Relaxed point defects in YRuIn2 (Cmcm)

Each is one defect in a periodic cell, named by the atoms that it adds and removes. Nearby atoms may have rearranged, and its site needn't be the most stable one. Unless it was free, the lattice is the bulk crystal's, which may come from another functional.

One Y vacancy (In24Ru12Y11), relaxed in r2SCAN:
47
Lattice="0 10.0767 0 6.0628 -5.0384 8.5456 0 -20.1535 -17.0912" pbc="T T T"
In 0 -16.654 -16.667
Ru 0 -12.379 -14.955
In 1.985 -11.541 -13.231
In 0 -6.577 -13.242
In 1.969 -18.702 -12.484
In 0 -13.656 -12.401
Y 4.037 -20.859 -10.689
Ru 4.026 -17.95 -10.698
Y 2.025 -15.82 -10.675
Ru 2.037 -12.911 -10.666
Y 0 -10.778 -10.654
Ru 0 -7.876 -10.677
In 4.093 -13.664 -8.88
In 2.033 -8.594 -8.921
In 0 -3.575 -8.923
In 2.015 -11.543 -8.159
In 4.078 -16.579 -8.133
In 0 -6.509 -8.148
Ru 3.996 -12.229 -6.409
Y 4.087 -9.407 -6.409
Ru 2.029 -7.236 -6.409
Y 2.072 -4.347 -6.409
Ru 0 -2.222 -6.409
Y 0 0.694 -6.409
In 4.078 -6.502 -4.685
In 2.015 -1.466 -4.66
In 0 3.567 -4.671
In 4.093 -13.664 -3.938
In 2.033 -8.594 -3.897
In 0 -3.575 -3.895
Ru 2.037 -2.834 -2.153
Y 0 -0.701 -2.164
Y 4.037 -10.782 -2.13
Ru 4.026 -7.873 -2.12
Y 2.025 -5.744 -2.143
Ru 0 2.201 -2.141
In 4.03 -3.556 -0.376
In 0 6.497 -0.417
In 1.969 1.451 -0.334
In 4.048 -6.504 0.387
In 1.985 -1.464 0.412
Ru 4.034 -2.198 2.136
Y 3.991 0.692 2.136
Ru 2.067 2.886 2.136
Y 1.976 5.708 2.136
In 4.048 3.572 3.886
In 4.03 -3.556 4.648

One Ru vacancy (In24Ru11Y12), relaxed in r2SCAN:
47
Lattice="0 10.0767 0 6.0628 -5.0384 8.5456 0 -20.1535 -17.0912" pbc="T T T"
In 0 -16.57 -16.652
Y 0 -9.278 -14.955
In 1.997 -11.538 -13.266
In 0 -6.494 -13.258
In 2.02 -18.665 -12.428
In 0 -13.647 -12.438
Y 0 -10.766 -10.777
Y 4.034 -20.852 -10.682
Y 2.029 -15.814 -10.682
Ru 2.029 -12.892 -10.731
Ru 0 -7.81 -10.695
Ru 4.034 -17.93 -10.633
In 0 -3.577 -8.969
In 4.043 -13.627 -8.936
In 1.997 -8.598 -8.942
In 1.98 -11.553 -8.2
In 4.066 -16.576 -8.098
In 0 -6.501 -8.149
Ru 3.961 -12.276 -6.409
Y 3.955 -9.452 -6.409
Ru 2.039 -7.277 -6.409
Y 2.032 -4.349 -6.409
Ru 0 -2.232 -6.409
Y 0 0.677 -6.409
In 4.066 -6.499 -4.72
In 0 3.576 -4.669
In 1.98 -1.476 -4.618
In 4.043 -13.627 -3.882
In 1.997 -8.598 -3.876
In 0 -3.577 -3.85
Ru 4.034 -7.854 -2.186
Y 4.034 -10.775 -2.136
Y 2.029 -5.737 -2.137
Ru 2.029 -2.815 -2.087
Ru 0 2.266 -2.123
Y 0 -0.689 -2.041
In 4.066 -3.56 -0.396
In 2.02 1.488 -0.391
In 0 6.506 -0.38
In 4.083 -6.515 0.345
In 1.997 -1.461 0.447
Ru 4.024 -2.239 2.136
Y 4.031 0.689 2.136
Ru 2.102 2.839 2.136
Y 2.107 5.663 2.136
In 4.083 3.562 3.927
In 4.066 -3.56 4.669

One In vacancy (In23Ru12Y12), relaxed in r2SCAN:
47
Lattice="0 10.0767 0 6.0628 -5.0384 8.5456 0 -20.1535 -17.0912" pbc="T T T"
Y 0.063 -9.377 -15.082
Ru 0.196 -12.273 -15.036
In 0.144 -6.499 -13.317
In 2.014 -11.483 -13.122
In 0.074 -13.659 -12.514
In 2.012 -18.656 -12.323
Ru 4.095 -17.928 -10.674
Y 1.982 -15.807 -10.646
Ru 1.878 -12.86 -10.611
Y 4.071 -20.83 -10.493
In 3.996 -13.666 -9.007
In 1.959 -8.557 -8.951
Ru 6.034 -21.717 -8.361
In 4.126 -16.628 -8.172
In 1.955 -11.544 -8.064
Ru 4.368 -12.161 -6.692
Y 4.092 -9.351 -6.512
Ru 1.997 -7.244 -6.423
Y 2.033 -4.393 -6.443
In 4.129 -6.536 -4.768
In 2.102 -1.454 -4.825
In 4.106 -13.618 -4.103
In 2.053 -8.565 -3.87
In 0.054 -3.545 -3.878
Ru 2.196 -2.814 -2.26
Ru 5.911 -12.875 -2.191
Y 4.097 -10.708 -2.219
Ru 4.205 -7.85 -2.176
Y 2.098 -5.709 -2.183
Y 0.041 -0.734 -2.206
Y 6.033 -15.741 -2.14
Ru 0.009 2.309 -2.054
In 4.026 -3.573 -0.357
In 2.068 1.597 -0.42
In 0.11 6.352 -0.44
In 6.035 -8.634 -0.294
In 2.068 -1.411 0.252
In 5.989 -11.574 0.427
In 4.051 -6.497 0.387
Y 2.004 5.69 2.043
Ru 5.921 -7.249 2.2
Y 6.021 -4.318 2.238
Ru 3.903 -2.192 2.165
Y 4.071 0.627 2.205
In 6.019 -1.485 3.912
In 3.969 3.596 3.921
In 3.964 -3.526 4.747
